Relaxed structures from a DFT study of a vacancy of O next to a vacancy of O in HfO2 (P21/c); on the O site with 4 Hf at a mean 2.20 Å and the O site with 4 Hf at a mean 2.20 Å

They can include metastable forms, forms that only their symmetry keeps from distorting, and reference structures, such as a clean host or a free molecule. Many lattices were held, and may come from another functional. Learned potentials proposed many of the starting structures, and made any amorphous part.

A supercell with the defect (48 Hf and 94 O atoms, charge -3, net moment 1 μB), relaxed in HSE06:
142
Lattice="-4.2489 10.3633 -5.2169 4.2489 10.3633 5.2169 11.0918 -5.1816 -5.2374" pbc="T T T"
Hf 7.625 5.326 -9.125
O 6.141 6.503 -7.974
O 6.648 3.839 -7.759
O 6.66 9.017 -7.729
O 8.494 0.875 -7.045
O 3.353 6.057 -7.013
O 8.474 6.057 -7.026
O 8.478 11.219 -7.046
Hf 5.087 4.962 -6.79
Hf 5.093 10.145 -6.768
Hf 7.298 2.372 -6.347
Hf 7.322 7.529 -6.349
Hf 2.185 7.555 -6.3
O -1.161 8.621 -6.053
O 9.005 -1.717 -6.038
O 3.898 3.475 -6.003
O 9.02 3.457 -6.047
O 3.909 8.643 -6.034
O 9.031 8.643 -6.037
O 5.737 1.266 -5.353
O 10.845 1.26 -5.356
O 5.738 6.441 -5.352
O 10.856 6.44 -5.353
O 5.717 11.625 -5.351
O 10.854 11.607 -5.351
O 0.632 6.422 -5.33
O 0.634 11.61 -5.337
O 6.216 3.929 -5.129
O 1.126 9.106 -5.105
O 6.216 9.117 -5.118
O 8.035 12.082 -4.458
O 8.044 1.734 -4.44
O 2.935 6.905 -4.411
O 8.04 6.907 -4.423
O -2.21 12.1 -4.377
O 2.937 12.082 -4.421
Hf 9.782 -2.434 -4.164
Hf 9.771 2.814 -4.161
Hf 9.773 7.978 -4.156
Hf -0.507 13.166 -4.15
Hf 9.818 13.29 -4.221
Hf 4.648 2.806 -4.147
Hf -0.464 8.001 -4.136
Hf 4.659 7.993 -4.15
Hf 4.655 13.169 -4.149
Hf 6.896 0.216 -3.712
Hf 11.977 0.207 -3.721
Hf 1.75 5.387 -3.682
Hf 6.866 5.403 -3.711
Hf 12.037 5.382 -3.674
Hf 1.756 10.579 -3.694
Hf 6.89 10.602 -3.727
Hf 11.979 10.605 -3.717
Hf 6.864 15.759 -3.683
O 8.612 -0.837 -3.437
O 3.473 4.305 -3.406
O 8.581 4.311 -3.43
O -1.632 9.478 -3.439
O 3.484 9.497 -3.419
O 8.595 9.492 -3.434
O 3.472 14.675 -3.426
O 8.48 14.623 -3.349
O 5.338 1.34 -2.743
O 10.425 1.336 -2.746
O 0.197 6.525 -2.721
O 5.308 6.52 -2.738
O 10.408 6.511 -2.737
O 0.203 11.697 -2.727
O 5.309 11.696 -2.733
O 10.438 11.692 -2.73
O 5.286 16.884 -2.721
O 5.806 -1.339 -2.517
O 5.783 3.849 -2.505
O 10.889 3.848 -2.511
O 0.654 3.853 -2.508
O 0.684 9.034 -2.501
O 5.784 9.025 -2.499
O 10.896 9.02 -2.517
O 0.666 14.208 -2.492
O 5.754 14.205 -2.495
O 2.612 0.922 -1.889
O 7.619 0.87 -1.812
O 7.608 6.048 -1.819
O 2.498 6.053 -1.804
O 12.725 6.066 -1.798
O 2.511 11.234 -1.808
O 7.62 11.24 -1.832
O 2.48 16.382 -1.8
Hf 4.228 -0.214 -1.555
Hf -0.945 10.162 -1.564
Hf 9.343 10.158 -1.556
Hf -0.887 4.939 -1.52
Hf 4.202 4.943 -1.511
Hf 9.336 4.965 -1.544
Hf 4.226 10.142 -1.526
Hf -0.885 15.337 -1.517
Hf 4.196 15.329 -1.526
Hf 6.437 2.375 -1.089
Hf 11.599 2.378 -1.088
Hf 11.557 7.543 -1.101
Hf 1.319 7.566 -1.082
Hf 6.433 7.552 -1.088
Hf 1.321 12.731 -1.077
Hf 6.444 12.739 -1.09
Hf 1.31 17.978 -1.074
Hf 1.275 2.254 -1.018
O 13.302 3.444 -0.861
O 3.057 3.462 -0.781
O 8.154 3.462 -0.817
O 3.052 8.637 -0.814
O 8.157 8.64 -0.826
O 3.048 13.811 -0.798
O 4.876 6.427 -0.12
O 9.966 6.439 -0.133
O 4.876 11.615 -0.109
O 0.239 3.938 0.114
O 5.375 3.919 0.114
O 10.457 3.934 0.1
O 0.236 9.104 0.115
O 5.353 9.103 0.115
O 10.46 9.123 0.092
O 0.247 14.285 0.118
O 5.355 14.279 0.115
O 2.061 6.901 0.799
O 7.183 6.901 0.796
O 12.253 6.923 0.815
O 2.072 12.088 0.81
O 7.194 12.07 0.766
O 2.088 17.261 0.8
Hf 3.77 8.016 1.112
Hf 8.907 7.989 1.062
Hf 3.794 13.173 1.109
Hf 5.999 5.399 1.53
Hf 6.005 10.583 1.552
O 2.614 4.326 1.809
O 2.619 9.488 1.787
O 7.739 9.487 1.775
O 2.598 14.669 1.807
O 4.432 6.527 2.492
O 4.444 11.705 2.521
O 4.95 9.041 2.737
Hf 3.467 10.219 3.887
